Relaxed surfaces of GaPt3 (Pm-3m)

Miller indices refer to the conventional cell with roughly a = 3.9 Å. A slab's termination, or an adsorbate's site, needn't be the most stable one. Unless it was free, the lattice is the bulk crystal's, which may come from another functional.

A (111) slab with O added as an adsorbate (4 Ga, 1 O and 12 Pt atoms), relaxed in RPBE with the first 8 atoms held:
17
Lattice="5.6092 0 0 2.8046 4.8577 0 0 0 21.0899" pbc="T T F"
Ga 0 0 5.817
Pt 4.223 2.438 5.895
Pt 6.996 2.438 5.895
Pt 5.609 4.839 5.895
Pt 1.402 0.81 8.15
Pt 4.207 0.81 8.15
Pt 2.805 3.238 8.15
Ga 5.609 3.238 8.15
Ga 2.805 1.621 10.416
Pt 4.203 3.999 10.381
Pt 7.015 3.999 10.381
Pt 5.609 1.542 10.492
Pt 2.805 0.063 12.563
Pt 4.246 2.433 12.693
Pt 6.973 2.433 12.693
Ga 5.609 0.238 13.079
O 2.805 3.357 13.943

A (111) slab with O added as an adsorbate (4 Ga, 1 O and 12 Pt atoms), relaxed in RPBE with the first 8 atoms held:
17
Lattice="5.6092 0 0 2.8046 4.8577 0 0 0 21.0899" pbc="T T F"
Ga 0 0 5.817
Pt 4.223 2.438 5.895
Pt 6.996 2.438 5.895
Pt 5.609 4.839 5.895
Pt 1.402 0.81 8.15
Pt 4.207 0.81 8.15
Pt 2.805 3.238 8.15
Ga 5.609 3.238 8.15
Ga 2.805 1.651 10.332
Pt 4.208 3.977 10.398
Pt 7.01 3.977 10.398
Pt 5.609 1.528 10.529
Pt 2.805 0.357 12.514
Ga 5.609 0.101 12.831
Pt 4.143 2.751 12.856
Pt 7.075 2.751 12.856
O 5.609 1.756 13.91

A (111) slab with CO added as an adsorbate (1 C, 4 Ga, 1 O and 12 Pt atoms), relaxed in RPBE with the first 8 atoms held:
18
Lattice="5.6092 0 0 2.8046 4.8577 0 0 0 21.0899" pbc="T T F"
Ga 0 0 5.817
Pt 4.223 2.438 5.895
Pt 6.996 2.438 5.895
Pt 5.609 4.839 5.895
Pt 1.402 0.81 8.15
Pt 4.207 0.81 8.15
Pt 2.805 3.238 8.15
Ga 5.609 3.238 8.15
Ga 2.804 1.619 10.435
Pt 5.609 1.626 10.425
Pt 4.212 4.045 10.425
Pt 7.006 4.045 10.425
Ga 0 0 12.638
Pt 2.804 0.011 12.784
Pt 1.412 2.423 12.784
Pt 4.197 2.423 12.784
C 2.805 1.619 14.188
O 2.804 1.619 15.376

A (111) slab (4 Ga and 12 Pt atoms), relaxed in RPBE with the first 8 atoms held:
16
Lattice="5.6092 0 0 2.8046 4.8577 0 0 0 21.0899" pbc="T T F"
Ga 0 0 5.817
Pt 4.223 2.438 5.895
Pt 6.996 2.438 5.895
Pt 5.609 4.839 5.895
Pt 1.402 0.81 8.15
Pt 4.207 0.81 8.15
Pt 2.805 3.238 8.15
Ga 5.609 3.238 8.15
Pt 5.706 1.621 10.41
Pt 4.167 3.979 10.395
Pt 6.975 4.136 10.408
Ga 2.802 1.633 10.475
Pt 2.603 0.046 12.665
Pt 4.263 2.295 12.664
Pt 7.089 2.613 12.685
Ga 5.592 0.027 12.778
